Relaxed structures from a DFT study of the Σ59 (553)[1-10] symmetric tilt grain boundary in fcc Ag

They can include metastable forms and reference structures, such as a clean host or a free molecule. Learned potentials proposed many of the starting structures, and made any amorphous part.

One form of the boundary (Ag52), relaxed in r2SCAN:
{"group": "Cmc2_1", "cell": {"a": 2.903, "b": 22.296, "c": 28.415}, "sites": [["Ag", "4a", 0, 0.0132, 0.8606], ["Ag", "4a", 0, 0.0393, 0.2645], ["Ag", "4a", 0, 0.0533, 0.6095], ["Ag", "4a", 0, 0.0643, 0.9557], ["Ag", "4a", 0, 0.1021, 0.5092], ["Ag", "4a", 0, 0.117, 0.0486], ["Ag", "4a", 0, 0.1291, 0.711], ["Ag", "4a", 0, 0.154, 0.4144], ["Ag", "4a", 0, 0.1665, 0.1482], ["Ag", "4a", 0, 0.1824, 0.8046], ["Ag", "4a", 0, 0.2038, 0.3201], ["Ag", "4a", 0, 0.2227, 0.6496], ["Ag", "4a", 0, 0.2355, 0.8959], ["Ag", "4a", 0, 0.2569, 0.2316], ["Ag", "4a", 0, 0.2745, 0.5632], ["Ag", "4a", 0, 0.2868, 0.9891], ["Ag", "4a", 0, 0.3246, 0.4714], ["Ag", "4a", 0, 0.3407, 0.082], ["Ag", "4a", 0, 0.3554, 0.7375], ["Ag", "4a", 0, 0.3767, 0.3796], ["Ag", "4a", 0, 0.4041, 0.8387], ["Ag", "4a", 0, 0.4288, 0.2864], ["Ag", "4a", 0, 0.4387, 0.6238], ["Ag", "4a", 0, 0.4553, 0.9349], ["Ag", "4a", 0, 0.478, 0.1936], ["Ag", "4a", 0, 0.4946, 0.5318]]}

One form of the boundary (Ag48), relaxed in r2SCAN:
{"group": "Cmc2_1", "cell": {"a": 2.903, "b": 22.296, "c": 26.294}, "sites": [["Ag", "4a", 0, 0.0133, 0.9089], ["Ag", "4a", 0, 0.0348, 0.2994], ["Ag", "4a", 0, 0.0489, 0.6751], ["Ag", "4a", 0, 0.0639, 0.0112], ["Ag", "4a", 0, 0.1048, 0.5749], ["Ag", "4a", 0, 0.1138, 0.111], ["Ag", "4a", 0, 0.1317, 0.751], ["Ag", "4a", 0, 0.1543, 0.4704], ["Ag", "4a", 0, 0.1669, 0.2036], ["Ag", "4a", 0, 0.1814, 0.851], ["Ag", "4a", 0, 0.2073, 0.3708], ["Ag", "4a", 0, 0.2342, 0.9513], ["Ag", "4a", 0, 0.2609, 0.2694], ["Ag", "4a", 0, 0.2694, 0.6308], ["Ag", "4a", 0, 0.2876, 0.0516], ["Ag", "4a", 0, 0.3247, 0.5317], ["Ag", "4a", 0, 0.3371, 0.1597], ["Ag", "4a", 0, 0.3533, 0.7921], ["Ag", "4a", 0, 0.3769, 0.4311], ["Ag", "4a", 0, 0.4059, 0.8885], ["Ag", "4a", 0, 0.4295, 0.3281], ["Ag", "4a", 0, 0.4441, 0.7027], ["Ag", "4a", 0, 0.4543, 0.9919], ["Ag", "4a", 0, 0.4943, 0.5937]]}

One form of the boundary (Ag48), relaxed in r2SCAN:
{"group": "Cmc2_1", "cell": {"a": 2.903, "b": 22.296, "c": 26.461}, "sites": [["Ag", "4a", 0, 0, 0.9706], ["Ag", "4a", 0, 0.0563, 0.7207], ["Ag", "4a", 0, 0.0569, 0.0667], ["Ag", "4a", 0, 0.057, 0.3745], ["Ag", "4a", 0, 0.1133, 0.1694], ["Ag", "4a", 0, 0.1143, 0.2723], ["Ag", "4a", 0, 0.1189, 0.6324], ["Ag", "4a", 0, 0.119, 0.8089], ["Ag", "4a", 0, 0.1732, 0.9038], ["Ag", "4a", 0, 0.1733, 0.5375], ["Ag", "4a", 0, 0.2211, 0.0104], ["Ag", "4a", 0, 0.2215, 0.4314], ["Ag", "4a", 0, 0.2672, 0.3157], ["Ag", "4a", 0, 0.2673, 0.1253], ["Ag", "4a", 0, 0.2867, 0.7202], ["Ag", "4a", 0, 0.3283, 0.2206], ["Ag", "4a", 0, 0.3339, 0.8527], ["Ag", "4a", 0, 0.3343, 0.5893], ["Ag", "4a", 0, 0.3866, 0.956], ["Ag", "4a", 0, 0.3867, 0.4853], ["Ag", "4a", 0, 0.4418, 0.0526], ["Ag", "4a", 0, 0.4419, 0.3885], ["Ag", "4a", 0, 0.4954, 0.7941], ["Ag", "4a", 0, 0.496, 0.647]]}

One form of the boundary (Ag48), relaxed in r2SCAN:
{"group": "Cmc2_1", "cell": {"a": 2.903, "b": 22.296, "c": 26.294}, "sites": [["Ag", "4a", 0, 0.0057, 0.1322], ["Ag", "4a", 0, 0.0458, 0.5304], ["Ag", "4a", 0, 0.0559, 0.2412], ["Ag", "4a", 0, 0.0705, 0.8666], ["Ag", "4a", 0, 0.0941, 0.427], ["Ag", "4a", 0, 0.1231, 0.9696], ["Ag", "4a", 0, 0.1467, 0.3306], ["Ag", "4a", 0, 0.1629, 0.6982], ["Ag", "4a", 0, 0.1753, 0.0702], ["Ag", "4a", 0, 0.2124, 0.5901], ["Ag", "4a", 0, 0.2306, 0.1693], ["Ag", "4a", 0, 0.239, 0.8079], ["Ag", "4a", 0, 0.2659, 0.4898], ["Ag", "4a", 0, 0.2927, 0.9093], ["Ag", "4a", 0, 0.3186, 0.3895], ["Ag", "4a", 0, 0.3332, 0.7421], ["Ag", "4a", 0, 0.3457, 0.0089], ["Ag", "4a", 0, 0.3683, 0.2895], ["Ag", "4a", 0, 0.3862, 0.6495], ["Ag", "4a", 0, 0.3952, 0.1134], ["Ag", "4a", 0, 0.4361, 0.5497], ["Ag", "4a", 0, 0.4511, 0.2136], ["Ag", "4a", 0, 0.4652, 0.838], ["Ag", "4a", 0, 0.4867, 0.4474]]}

The cleaved cell (Ag48), relaxed in r2SCAN:
48
Lattice="2.9027 0 0 1.4514 11.1481 0 0 0 39.2936" pbc="T T F"
Ag 2.177 2.541 7.043
Ag 0.726 0.121 7.475
Ag 3.628 8.853 7.982
Ag 2.177 6.433 8.488
Ag 0.726 4.017 8.995
Ag 2.177 1.498 9.622
Ag 2.177 10.165 10.127
Ag 3.628 7.704 10.652
Ag 2.177 5.265 11.189
Ag 0.726 2.821 11.714
Ag 2.177 0.342 12.246
Ag 2.177 9.018 12.785
Ag 3.628 6.596 13.361
Ag 2.177 4.142 13.847
Ag 0.726 1.662 14.369
Ag 3.628 10.326 14.903
Ag 2.177 7.928 15.534
Ag 0.726 5.453 16.025
Ag 2.177 3.036 16.467
Ag 0.726 0.449 16.99
Ag 3.628 9.231 17.77
Ag 2.177 6.679 18.166
Ag 2.177 1.863 18.914
Ag 0.726 4.337 18.877
Ag 2.177 8.525 20.165
Ag 3.628 10.917 20.645
Ag 0.726 2.323 21.242
Ag 2.177 4.824 21.412
Ag 3.628 7.167 22.189
Ag 2.177 9.638 22.794
Ag 2.177 0.973 23.315
Ag 0.726 3.498 23.78
Ag 2.177 5.902 24.315
Ag 3.628 8.341 24.909
Ag 2.177 10.806 25.441
Ag 2.177 2.13 25.942
Ag 0.726 4.581 26.473
Ag 2.177 7.033 27.025
Ag 3.628 9.507 27.576
Ag 0.726 0.802 28.103
Ag 2.177 3.257 28.614
Ag 3.628 5.715 29.146
Ag 2.177 8.196 29.664
Ag 3.628 10.714 30.3
Ag 0.726 1.984 30.79
Ag 2.177 4.401 31.285
Ag 3.628 6.821 31.802
Ag 2.177 9.24 32.25
